Relaxed crystal structures

GdSb17As6S36 (Pm), relaxed in r2SCAN+rVV10:
{"group": "Pm", "cell": {"a": 11.474, "b": 11.307, "c": 11.037, "beta": 90.35}, "sites": [["Gd", "1a", 0.2891, 0, 0.2584], ["Sb", "2c", 0.317, 0.3335, 0.2872], ["Sb", "1a", 0.8209, 0, 0.7194], ["Sb", "2c", 0.8188, 0.3322, 0.7133], ["Sb", "1a", -0.0054, 0, 0.0804], ["Sb", "2c", 0.0029, 0.3344, 0.0746], ["Sb", "1a", 0.5033, 0, 0.9195], ["Sb", "2c", 0.5033, 0.3344, 0.9173], ["Sb", "1b", 0.6172, 0.5, 0.2103], ["Sb", "2c", 0.6037, 0.1608, 0.2359], ["Sb", "1b", 0.1174, 0.5, 0.7804], ["Sb", "2c", 0.1167, 0.1661, 0.7765], ["As", "1b", 0.9191, 0.5, 0.4295], ["As", "2c", 0.9183, 0.1675, 0.4315], ["As", "1b", 0.4143, 0.5, 0.5699], ["As", "2c", 0.4101, 0.1664, 0.5659], ["S", "1a", 0.6694, 0, 0.0698], ["S", "2c", 0.6738, 0.3338, 0.0616], ["S", "1a", 0.1706, 0, 0.9419], ["S", "2c", 0.1778, 0.3302, 0.9405], ["S", "1a", 0.8432, 0, 0.3202], ["S", "2c", 0.8473, 0.332, 0.3166], ["S", "1a", 0.3407, 0, 0.6836], ["S", "2c", 0.3441, 0.3314, 0.6838], ["S", "1a", 0.5075, 0, 0.3755], ["S", "2c", 0.5082, 0.3322, 0.3871], ["S", "1a", 0.0135, 0, 0.6204], ["S", "2c", 0.0149, 0.3356, 0.6225], ["S", "1b", 0.4167, 0.5, 0.1294], ["S", "2c", 0.4132, 0.1691, 0.1286], ["S", "1b", 0.9249, 0.5, 0.8825], ["S", "2c", 0.9193, 0.1666, 0.8693], ["S", "1b", 0.0916, 0.5, 0.1941], ["S", "2c", 0.0951, 0.1586, 0.2009], ["S", "1b", 0.5935, 0.5, 0.797], ["S", "2c", 0.5966, 0.1658, 0.8034], ["S", "1b", 0.2532, 0.5, 0.4491], ["S", "2c", 0.2504, 0.1663, 0.4442], ["S", "1b", 0.759, 0.5, 0.5508], ["S", "2c", 0.7583, 0.1688, 0.5544]]}

Sb3AsS6 (P21), no spin, relaxed in r2SCAN+rVV10:
{"group": "P2_1", "cell": {"a": 11.057, "b": 11.551, "c": 11.442, "beta": 90.37}, "sites": [["As", "2a", 0.453, 0.9269, 0.4604], ["As", "2a", 0.4322, 0.9153, 0.1537], ["As", "2a", 0.416, 0.92, 0.8366], ["S", "2a", 0.3113, 0.8421, 0.0005], ["S", "2a", 0.3244, 0.8475, 0.3174], ["S", "2a", 0.2995, 0.8461, 0.6944], ["S", "2a", 0.6258, 0.017, -0.0012], ["S", "2a", 0.6022, 0.0021, 0.3351], ["S", "2a", 0.6227, 0.0197, 0.6636], ["S", "2a", 0.5519, 0.7602, 0.4979], ["S", "2a", 0.5554, 0.7571, 0.1568], ["S", "2a", 0.5496, 0.7659, 0.8303], ["Sb", "2a", 0.7134, 0.8217, -0.0077], ["Sb", "2a", 0.7208, 0.8168, 0.328], ["Sb", "2a", 0.7134, 0.8252, 0.6635], ["Sb", "2a", 0.0828, 0.0013, 0.0043], ["Sb", "2a", 0.0875, 0.001, 0.3356], ["Sb", "2a", 0.1028, 0.9854, 0.6702], ["Sb", "2a", 0.7929, 0.1192, 0.5018], ["Sb", "2a", 0.7879, 0.1164, 0.1586], ["Sb", "2a", 0.7729, 0.1105, 0.8234], ["S", "2a", 0.9391, 0.173, 0.0044], ["S", "2a", 0.9479, 0.1724, 0.3336], ["S", "2a", 0.938, 0.1691, 0.6629], ["S", "2a", 0.8663, 0.9164, 0.4945], ["S", "2a", 0.8684, 0.9152, 0.1721], ["S", "2a", 0.8699, 0.9183, 0.831], ["S", "2a", 0.2031, 0.0898, 0.5043], ["S", "2a", 0.2005, 0.094, 0.1679], ["S", "2a", 0.1884, 0.0995, 0.838]]}

GdSb17As6S36 (P1), relaxed in r2SCAN+rVV10:
{"group": "P1", "cell": {"a": 11.417, "b": 11.526, "c": 11.093, "alpha": 90.4, "beta": 89.79, "gamma": 90.2}, "sites": [["Gd", "1a", 0.2883, -0.0015, 0.2694], ["As", "1a", 0.9281, 0.4587, 0.4516], ["As", "1a", 0.9217, 0.1551, 0.4317], ["As", "1a", 0.9188, 0.836, 0.4121], ["As", "1a", 0.4243, 0.8768, 0.54], ["As", "1a", 0.4174, 0.1772, 0.5657], ["As", "1a", 0.4112, 0.4922, 0.5841], ["Sb", "1a", 0.8221, 0.9914, 0.7222], ["Sb", "1a", 0.8122, 0.3192, 0.7125], ["Sb", "1a", 0.8208, 0.6664, 0.7041], ["Sb", "1a", 1, 0.0047, 0.0917], ["Sb", "1a", -0.0012, 0.3506, 0.06], ["Sb", "1a", 0.9915, 0.6687, 0.0746], ["Sb", "1a", 0.1306, 0.517, 0.7876], ["Sb", "1a", 0.1234, 0.1677, 0.7925], ["Sb", "1a", 0.1149, 0.8388, 0.7658], ["Sb", "1a", 0.3177, 0.3338, 0.2846], ["Sb", "1a", 0.3219, 0.6678, 0.2842], ["Sb", "1a", 0.5006, 0.3318, 0.9181], ["Sb", "1a", 0.5055, 0.997, 0.9173], ["Sb", "1a", 0.4963, 0.6638, 0.9201], ["Sb", "1a", 0.6151, 0.8277, 0.2181], ["Sb", "1a", 0.614, 0.1691, 0.2077], ["Sb", "1a", 0.6118, 0.503, 0.2312], ["S", "1a", 0.8395, 0.0037, 0.319], ["S", "1a", 0.8527, 0.3123, 0.3254], ["S", "1a", 0.8368, 0.7041, 0.2981], ["S", "1a", 0.019, 0.9991, 0.629], ["S", "1a", 0.0037, 0.3412, 0.6034], ["S", "1a", 0.024, 0.6581, 0.628], ["S", "1a", 0.757, 0.4986, 0.5465], ["S", "1a", 0.7592, 0.1568, 0.559], ["S", "1a", 0.7652, 0.83, 0.5572], ["S", "1a", 0.1718, 0.0052, 0.9347], ["S", "1a", 0.1856, 0.3269, 0.9515], ["S", "1a", 0.175, 0.6737, 0.9402], ["S", "1a", 0.9234, 0.4952, 0.8992], ["S", "1a", 0.9169, 0.1767, 0.8641], ["S", "1a", 0.9207, 0.8313, 0.8649], ["S", "1a", 0.0793, 0.5087, 0.1919], ["S", "1a", 0.1041, 0.1481, 0.2106], ["S", "1a", 0.1002, 0.8422, 0.1906], ["S", "1a", 0.3439, 0.328, 0.6892], ["S", "1a", 0.3471, 0.02, 0.6736], ["S", "1a", 0.3321, 0.6247, 0.7053], ["S", "1a", 0.5174, 0.3351, 0.3689], ["S", "1a", 0.501, 0.9949, 0.3991], ["S", "1a", 0.5186, 0.6688, 0.3757], ["S", "1a", 0.2521, 0.8317, 0.4476], ["S", "1a", 0.2575, 0.1777, 0.4436], ["S", "1a", 0.2606, 0.4965, 0.445], ["S", "1a", 0.6743, 0.3273, 0.0651], ["S", "1a", 0.6771, -0.0002, 0.0534], ["S", "1a", 0.6711, 0.6719, 0.0632], ["S", "1a", 0.4109, 0.8348, 0.1294], ["S", "1a", 0.414, 0.1593, 0.1279], ["S", "1a", 0.421, 0.5029, 0.1294], ["S", "1a", 0.5879, 0.8281, 0.799], ["S", "1a", 0.5953, 0.1687, 0.8023], ["S", "1a", 0.6002, 0.497, 0.815]]}

GdSb17As6TeS35 (P1), relaxed in r2SCAN+rVV10:
{"group": "P1", "cell": {"a": 11.5, "b": 11.542, "c": 11.116, "alpha": 90.29, "beta": 89.92, "gamma": 90.25}, "sites": [["Gd", "1a", 0.2879, 0.9994, 0.2646], ["As", "1a", 0.9294, 0.4589, 0.4519], ["As", "1a", 0.9245, 0.1562, 0.4321], ["As", "1a", 0.9193, 0.8351, 0.4118], ["As", "1a", 0.4065, 0.8666, 0.5585], ["As", "1a", 0.412, 0.1764, 0.5675], ["As", "1a", 0.4068, 0.4909, 0.5846], ["Sb", "1a", 0.8229, 0.9909, 0.7223], ["Sb", "1a", 0.815, 0.3204, 0.7131], ["Sb", "1a", 0.8233, 0.665, 0.7045], ["Sb", "1a", -0.0004, 0.004, 0.0933], ["Sb", "1a", 0.9984, 0.3509, 0.0614], ["Sb", "1a", 0.9932, 0.6677, 0.0728], ["Sb", "1a", 0.1311, 0.5173, 0.7879], ["Sb", "1a", 0.1214, 0.1686, 0.7957], ["Sb", "1a", 0.1133, 0.8399, 0.7676], ["Sb", "1a", 0.3179, 0.3345, 0.285], ["Sb", "1a", 0.3248, 0.6681, 0.2787], ["Sb", "1a", 0.4974, 0.3321, 0.9111], ["Sb", "1a", 0.5056, 0.997, 0.9165], ["Sb", "1a", 0.498, 0.6628, 0.9159], ["Sb", "1a", 0.6171, 0.8223, 0.2156], ["Sb", "1a", 0.6119, 0.17, 0.2004], ["Sb", "1a", 0.6109, 0.5002, 0.2262], ["Te", "1a", 0.5318, -0.0032, 0.4141], ["S", "1a", 0.8433, 0.0047, 0.3191], ["S", "1a", 0.8541, 0.3124, 0.3262], ["S", "1a", 0.8359, 0.7055, 0.2969], ["S", "1a", 0.0182, 0.9993, 0.6305], ["S", "1a", 0.005, 0.3427, 0.6046], ["S", "1a", 0.0251, 0.6581, 0.6298], ["S", "1a", 0.7597, 0.4986, 0.5462], ["S", "1a", 0.764, 0.1588, 0.5605], ["S", "1a", 0.7684, 0.828, 0.5586], ["S", "1a", 0.1697, 0.0052, 0.9364], ["S", "1a", 0.1837, 0.3264, 0.9534], ["S", "1a", 0.1752, 0.6739, 0.9406], ["S", "1a", 0.9242, 0.4956, 0.9012], ["S", "1a", 0.9162, 0.1767, 0.8655], ["S", "1a", 0.9207, 0.8311, 0.8658], ["S", "1a", 0.0795, 0.5087, 0.1922], ["S", "1a", 0.1045, 0.1475, 0.21], ["S", "1a", 0.101, 0.8422, 0.1906], ["S", "1a", 0.3355, 0.3315, 0.6905], ["S", "1a", 0.3384, 0.0201, 0.6773], ["S", "1a", 0.3275, 0.625, 0.7036], ["S", "1a", 0.5164, 0.3325, 0.3676], ["S", "1a", 0.5196, 0.6684, 0.3719], ["S", "1a", 0.2483, 0.834, 0.442], ["S", "1a", 0.2565, 0.1755, 0.4414], ["S", "1a", 0.2603, 0.4964, 0.4418], ["S", "1a", 0.671, 0.3303, 0.0583], ["S", "1a", 0.6768, 1.0011, 0.0507], ["S", "1a", 0.6712, 0.6641, 0.0576], ["S", "1a", 0.4124, 0.8343, 0.1279], ["S", "1a", 0.4133, 0.1596, 0.1224], ["S", "1a", 0.4192, 0.5022, 0.1283], ["S", "1a", 0.5886, 0.8283, 0.7974], ["S", "1a", 0.591, 0.1685, 0.7974], ["S", "1a", 0.5958, 0.4963, 0.8058]]}

GdVSb17As5S36 (P1), relaxed in r2SCAN+rVV10:
{"group": "P1", "cell": {"a": 11.551, "b": 11.512, "c": 10.792, "alpha": 90.12, "beta": 90.02, "gamma": 89.27}, "sites": [["Gd", "1a", 0.2867, 0.9978, 0.2776], ["V", "1a", 0.426, 0.8356, 0.5643], ["As", "1a", 0.9272, 0.4605, 0.4512], ["As", "1a", 0.9211, 0.1543, 0.4311], ["As", "1a", 0.9227, 0.8349, 0.4117], ["As", "1a", 0.4245, 0.1364, 0.5559], ["As", "1a", 0.4206, 0.5051, 0.5859], ["Sb", "1a", 0.8231, 0.9949, 0.7242], ["Sb", "1a", 0.8164, 0.3241, 0.7214], ["Sb", "1a", 0.8226, 0.6691, 0.7074], ["Sb", "1a", -0.001, 0.0039, 0.0837], ["Sb", "1a", 1.0019, 0.3417, 0.0748], ["Sb", "1a", 0.994, 0.6679, 0.0885], ["Sb", "1a", 0.1274, 0.4903, 0.7995], ["Sb", "1a", 0.1237, 0.1417, 0.7725], ["Sb", "1a", 0.1167, 0.8104, 0.7688], ["Sb", "1a", 0.3245, 0.3385, 0.2828], ["Sb", "1a", 0.3188, 0.6757, 0.3029], ["Sb", "1a", 0.4783, 0.3391, 0.8971], ["Sb", "1a", 0.4895, 1.0043, 0.9022], ["Sb", "1a", 0.4887, 0.6697, 0.9077], ["Sb", "1a", 0.6151, 0.8274, 0.206], ["Sb", "1a", 0.6139, 0.1573, 0.2029], ["Sb", "1a", 0.6147, 0.48, 0.224], ["S", "1a", 0.8417, 0.0046, 0.3141], ["S", "1a", 0.8498, 0.3158, 0.3236], ["S", "1a", 0.8412, 0.7021, 0.295], ["S", "1a", 0.0179, 0.9947, 0.6252], ["S", "1a", 0.0037, 0.3382, 0.6063], ["S", "1a", 0.0178, 0.6575, 0.6206], ["S", "1a", 0.7587, 0.4992, 0.5505], ["S", "1a", 0.761, 0.16, 0.5605], ["S", "1a", 0.7679, 0.8344, 0.5537], ["S", "1a", 0.1735, -0.0045, 0.9361], ["S", "1a", 0.1824, 0.3268, 0.9515], ["S", "1a", 0.1786, 0.6608, 0.9444], ["S", "1a", 0.9246, 0.4903, 0.8951], ["S", "1a", 0.9243, 0.171, 0.8659], ["S", "1a", 0.9241, 0.8272, 0.8713], ["S", "1a", 0.0848, 0.5028, 0.2035], ["S", "1a", 0.1015, 0.15, 0.2077], ["S", "1a", 0.0992, 0.8428, 0.195], ["S", "1a", 0.3414, 0.3625, 0.7061], ["S", "1a", 0.3405, 1.0049, 0.685], ["S", "1a", 0.3487, 0.6661, 0.6851], ["S", "1a", 0.5213, 0.3307, 0.3742], ["S", "1a", 0.4966, 0.9881, 0.4321], ["S", "1a", 0.5086, 0.6894, 0.4056], ["S", "1a", 0.2483, 0.8297, 0.4571], ["S", "1a", 0.2595, 0.1771, 0.4487], ["S", "1a", 0.2646, 0.4981, 0.4524], ["S", "1a", 0.6735, 0.3223, 0.0666], ["S", "1a", 0.672, 0.9934, 0.0409], ["S", "1a", 0.6685, 0.6769, 0.0505], ["S", "1a", 0.4102, 0.8397, 0.1312], ["S", "1a", 0.412, 0.1563, 0.1309], ["S", "1a", 0.4235, 0.5062, 0.1323], ["S", "1a", 0.5676, 0.8344, 0.7652], ["S", "1a", 0.5889, 0.1722, 0.7988], ["S", "1a", 0.5972, 0.5003, 0.8126]]}

GdFeSb17As5S36 (P1), relaxed in r2SCAN+rVV10:
{"group": "P1", "cell": {"a": 11.48, "b": 11.485, "c": 11.011, "alpha": 90.05, "beta": 88.99, "gamma": 89.43}, "sites": [["Gd", "1a", 0.2826, 0.9968, 0.2737], ["Fe", "1a", 0.3963, 0.8337, 0.5397], ["As", "1a", 0.9298, 0.4597, 0.4525], ["As", "1a", 0.9209, 0.154, 0.4316], ["As", "1a", 0.9177, 0.8365, 0.411], ["As", "1a", 0.4229, 0.1247, 0.5524], ["As", "1a", 0.4237, 0.5116, 0.5839], ["Sb", "1a", 0.8241, 0.9918, 0.7266], ["Sb", "1a", 0.8147, 0.3201, 0.7172], ["Sb", "1a", 0.8216, 0.668, 0.7046], ["Sb", "1a", 1.0007, 0.0062, 0.0798], ["Sb", "1a", 0, 0.3438, 0.0698], ["Sb", "1a", 0.9933, 0.6684, 0.0806], ["Sb", "1a", 0.1274, 0.4898, 0.7991], ["Sb", "1a", 0.1252, 0.1415, 0.7695], ["Sb", "1a", 0.1163, 0.8119, 0.7649], ["Sb", "1a", 0.3223, 0.3323, 0.2925], ["Sb", "1a", 0.3142, 0.6659, 0.293], ["Sb", "1a", 0.4804, 0.3419, 0.8943], ["Sb", "1a", 0.5021, 0.0034, 0.9193], ["Sb", "1a", 0.4984, 0.6725, 0.9188], ["Sb", "1a", 0.6131, 0.8219, 0.217], ["Sb", "1a", 0.6145, 0.1605, 0.2113], ["Sb", "1a", 0.6135, 0.4797, 0.2304], ["S", "1a", 0.8388, 0.0061, 0.318], ["S", "1a", 0.8525, 0.3154, 0.3274], ["S", "1a", 0.8357, 0.7052, 0.2968], ["S", "1a", 0.0206, 0.9941, 0.6257], ["S", "1a", 0.0051, 0.3386, 0.6041], ["S", "1a", 0.0199, 0.6574, 0.6217], ["S", "1a", 0.7593, 0.4996, 0.5503], ["S", "1a", 0.7605, 0.1588, 0.5626], ["S", "1a", 0.7649, 0.8345, 0.5583], ["S", "1a", 0.1736, 0.997, 0.9307], ["S", "1a", 0.1824, 0.3268, 0.9471], ["S", "1a", 0.1782, 0.6616, 0.9391], ["S", "1a", 0.9248, 0.4897, 0.8978], ["S", "1a", 0.9246, 0.1721, 0.861], ["S", "1a", 0.9219, 0.8272, 0.8682], ["S", "1a", 0.0816, 0.505, 0.1968], ["S", "1a", 0.1028, 0.1496, 0.2038], ["S", "1a", 0.0968, 0.8431, 0.1857], ["S", "1a", 0.3471, 0.3693, 0.7063], ["S", "1a", 0.3473, -0.0112, 0.6809], ["S", "1a", 0.3634, 0.6783, 0.6808], ["S", "1a", 0.5173, 0.3291, 0.3819], ["S", "1a", 0.4916, 0.9832, 0.4208], ["S", "1a", 0.5036, 0.6883, 0.3933], ["S", "1a", 0.2273, 0.8255, 0.4411], ["S", "1a", 0.2552, 0.1692, 0.454], ["S", "1a", 0.2648, 0.5017, 0.4572], ["S", "1a", 0.6728, 0.3254, 0.0736], ["S", "1a", 0.6762, 1.0021, 0.0523], ["S", "1a", 0.6685, 0.6682, 0.0655], ["S", "1a", 0.411, 0.8381, 0.13], ["S", "1a", 0.4123, 0.1598, 0.1391], ["S", "1a", 0.4206, 0.5001, 0.1408], ["S", "1a", 0.5968, 0.8358, 0.8056], ["S", "1a", 0.5904, 0.1743, 0.8005], ["S", "1a", 0.6041, 0.5031, 0.8164]]}

GdSb18As5S36 (P1), relaxed in r2SCAN+rVV10:
{"group": "P1", "cell": {"a": 11.429, "b": 11.483, "c": 11.051, "alpha": 90.23, "beta": 89.2, "gamma": 89.83}, "sites": [["Gd", "1a", 0.4704, 0.8364, 0.5678], ["As", "1a", 0.9257, 0.4599, 0.4545], ["As", "1a", 0.9138, 0.1534, 0.4303], ["As", "1a", 0.9075, 0.838, 0.4147], ["As", "1a", 0.4195, 0.1771, 0.5782], ["As", "1a", 0.4204, 0.4932, 0.5785], ["Sb", "1a", 0.82, 0.995, 0.7226], ["Sb", "1a", 0.8136, 0.3253, 0.7206], ["Sb", "1a", 0.824, 0.6583, 0.7215], ["Sb", "1a", -0.0002, 0.004, 0.0802], ["Sb", "1a", 0.0033, 0.3352, 0.0877], ["Sb", "1a", 0.986, 0.6693, 0.0977], ["Sb", "1a", 0.12, 0.4971, 0.7943], ["Sb", "1a", 0.1191, 0.1488, 0.778], ["Sb", "1a", 0.1132, 0.8165, 0.7686], ["Sb", "1a", 0.3172, 0.9973, 0.3001], ["Sb", "1a", 0.322, 0.3376, 0.284], ["Sb", "1a", 0.318, 0.6767, 0.297], ["Sb", "1a", 0.496, 0.3351, 0.9228], ["Sb", "1a", 0.4922, 0.0072, 0.9211], ["Sb", "1a", 0.49, 0.6627, 0.9154], ["Sb", "1a", 0.6157, 0.8311, 0.2048], ["Sb", "1a", 0.6155, 0.1679, 0.2127], ["Sb", "1a", 0.6176, 0.4966, 0.2161], ["S", "1a", 0.8361, 0.005, 0.3105], ["S", "1a", 0.8454, 0.3166, 0.3262], ["S", "1a", 0.8371, 0.6969, 0.3002], ["S", "1a", 0.0175, 0.9958, 0.6268], ["S", "1a", 0.0021, 0.3358, 0.6011], ["S", "1a", 0.0171, 0.6645, 0.6209], ["S", "1a", 0.757, 0.4979, 0.5557], ["S", "1a", 0.7556, 0.1564, 0.5602], ["S", "1a", 0.7541, 0.8344, 0.557], ["S", "1a", 0.1734, 0.001, 0.9339], ["S", "1a", 0.1749, 0.3334, 0.9455], ["S", "1a", 0.1682, 0.6611, 0.9386], ["S", "1a", 0.9126, 0.4941, 0.8694], ["S", "1a", 0.9169, 0.1718, 0.8658], ["S", "1a", 0.9198, 0.829, 0.8711], ["S", "1a", 0.0882, 0.5041, 0.2031], ["S", "1a", 0.095, 0.1658, 0.1975], ["S", "1a", 0.0946, 0.8383, 0.1875], ["S", "1a", 0.3434, 0.3369, 0.692], ["S", "1a", 0.3504, 0.0258, 0.6872], ["S", "1a", 0.353, 0.6474, 0.6859], ["S", "1a", 0.5221, 0.3345, 0.3654], ["S", "1a", 0.5145, 1.0015, 0.3873], ["S", "1a", 0.5165, 0.6721, 0.3837], ["S", "1a", 0.2588, 0.8361, 0.4512], ["S", "1a", 0.2617, 0.1769, 0.4503], ["S", "1a", 0.2632, 0.4967, 0.4494], ["S", "1a", 0.6763, 0.3337, 0.0599], ["S", "1a", 0.6731, -0.0041, 0.0486], ["S", "1a", 0.6699, 0.6712, 0.0501], ["S", "1a", 0.4103, 0.8354, 0.1311], ["S", "1a", 0.4196, 0.1634, 0.1249], ["S", "1a", 0.4218, 0.5054, 0.1286], ["S", "1a", 0.5806, 0.8337, 0.7952], ["S", "1a", 0.5945, 0.171, 0.8098], ["S", "1a", 0.5955, 0.4978, 0.8093]]}
